Relaxed structures from a DFT study of a vacancy of O next to a vacancy of O in MgO (Fm-3m)

They can include metastable forms, forms that only their symmetry keeps from distorting, and reference structures, such as a clean host or a free molecule. Many lattices were held, and may come from another functional. Learned potentials proposed many of the starting structures, and made any amorphous part.

A supercell with the defect (80 Mg and 78 O atoms, charge +1, net moment 1 μB), relaxed in HSE06:
158
Lattice="4.2038 8.4076 -8.4076 8.4076 8.4076 4.2038 8.4076 -8.4076 4.2038" pbc="T T T"
Mg 4.207 6.305 -6.31
O 6.31 6.318 -6.32
Mg 8.409 6.296 -6.3
O 8.397 8.409 -6.307
Mg 8.408 10.519 -6.299
Mg 6.303 8.407 -6.224
O 8.402 2.1 -4.199
Mg 10.5 2.109 -4.205
O 2.105 4.207 -4.207
Mg 4.203 4.215 -4.209
O 6.302 4.203 -4.202
Mg 8.407 4.203 -4.203
O 10.511 4.202 -4.204
O 4.209 6.311 -4.208
Mg 6.306 6.3 -4.193
O 8.405 6.306 -4.205
Mg 10.509 6.304 -4.205
O 6.307 8.408 -4.191
Mg 8.413 8.408 -4.192
O 10.507 8.408 -4.207
O 8.405 10.51 -4.204
Mg 10.509 10.511 -4.205
O 10.511 12.614 -4.204
Mg 6.388 0 -2.104
O 8.42 0 -2.102
Mg 10.506 0 -2.097
O 12.626 0.001 -2.117
O 2.103 2.113 -2.104
O 6.29 2.089 -2.099
Mg 8.417 2.11 -2.102
O 10.515 2.1 -2.107
Mg 12.616 2.101 -2.106
O 14.717 2.09 -2.116
Mg 4.193 2.171 -2.092
O 4.202 4.218 -2.101
Mg 6.31 4.213 -2.1
O 8.407 4.202 -2.102
Mg 10.511 4.203 -2.103
O 12.615 4.203 -2.104
Mg 14.714 4.213 -2.098
O 16.812 4.207 -2.1
O 6.308 6.307 -2.099
Mg 8.409 6.305 -2.101
O 10.512 6.306 -2.102
Mg 12.611 6.3 -2.114
O 14.709 6.31 -2.098
Mg 16.813 6.307 -2.099
O 8.411 8.407 -2.099
Mg 10.505 8.408 -2.115
O 12.61 8.408 -2.117
Mg 14.718 8.408 -2.113
O 16.811 8.408 -2.099
Mg 8.409 10.511 -2.101
O 10.512 10.509 -2.102
Mg 12.611 10.515 -2.114
O 14.708 10.505 -2.098
Mg 16.812 10.507 -2.099
Mg 10.511 12.612 -2.103
O 12.615 12.612 -2.103
Mg 14.714 12.601 -2.098
O 16.813 12.607 -2.1
Mg 12.613 8.408 -0.084
Mg 6.312 -2.11 0.002
O 8.407 -2.1 -0.004
Mg 10.512 -2.1 -0.003
Mg 4.25 0 0.048
O 6.302 0 -0.012
Mg 8.419 0 0.007
O 10.514 0 -0.004
Mg 12.606 0 0.011
O 4.207 2.113 0.001
Mg 6.31 2.11 0.001
O 8.407 2.1 -0.004
Mg 10.512 2.1 -0.003
O 12.617 2.098 -0.004
Mg 14.714 2.108 0.012
Mg 2.113 2.167 -0.01
Mg 4.211 4.227 0.008
O 6.307 4.207 -0.001
Mg 8.409 4.204 -0.001
O 10.512 4.2 -0.003
Mg 12.611 4.193 -0.006
O 14.709 4.205 0.001
Mg 16.814 4.205 0.001
Mg 6.307 6.308 0.001
O 8.412 6.309 0.002
Mg 10.509 6.297 -0.007
O 12.608 6.319 0.014
Mg 14.71 6.306 0.002
O 16.81 6.308 0.004
Mg 18.908 6.298 -0.002
Mg 8.398 8.408 -0.011
O 10.523 8.408 0.003
O 14.699 8.407 0.014
Mg 16.819 8.407 -0.006
O 18.905 8.408 0
Mg 20.94 8.408 0.002
Mg 10.508 10.518 -0.007
O 12.608 10.495 0.014
Mg 14.709 10.509 0.003
Mg 6.305 -4.204 2.102
O 8.407 -4.202 2.102
Mg 10.503 -4.18 2.093
O 6.302 -2.099 2.099
Mg 8.407 -2.1 2.1
O 10.509 -2.096 2.098
Mg 12.612 -2.094 2.103
Mg 6.315 0 2.112
O 8.406 0 2.098
Mg 10.51 0 2.103
O 12.612 0 2.103
Mg 14.713 0 2.107
O 6.302 2.099 2.099
Mg 8.406 2.1 2.1
O 10.509 2.097 2.098
Mg 12.612 2.094 2.103
O 14.715 2.1 2.105
Mg 6.305 4.204 2.102
O 8.407 4.201 2.102
Mg 10.502 4.181 2.093
O 12.611 4.19 2.103
Mg 14.718 4.195 2.104
O 16.814 4.206 2.102
Mg 12.602 6.236 2.111
O 6.306 6.307 2.105
Mg 8.402 6.297 2.1
O 10.509 6.295 2.1
O 14.697 6.319 2.105
Mg 16.825 6.298 2.102
O 18.923 6.308 2.097
O 8.41 8.409 2.112
Mg 10.462 8.408 2.057
O 8.423 -6.319 4.199
Mg 8.404 -4.195 4.201
O 10.511 -4.191 4.202
O 8.406 -2.1 4.2
Mg 10.509 -2.094 4.202
O 12.612 -2.097 4.207
Mg 8.408 0 4.198
O 10.509 0 4.202
Mg 12.611 0 4.203
O 14.715 0 4.207
O 8.406 2.1 4.201
Mg 10.509 2.094 4.202
O 12.612 2.097 4.207
Mg 14.715 2.1 4.205
O 16.819 2.099 4.206
Mg 8.404 4.195 4.201
O 10.511 4.19 4.203
Mg 12.618 4.179 4.212
O 14.714 4.202 4.203
Mg 16.816 4.204 4.203
Mg 10.521 6.241 4.193
O 8.422 6.319 4.2
O 12.613 6.295 4.205
Mg 14.702 0 6.298
O 14.713 2.1 6.309
Mg 16.809 2.11 6.305
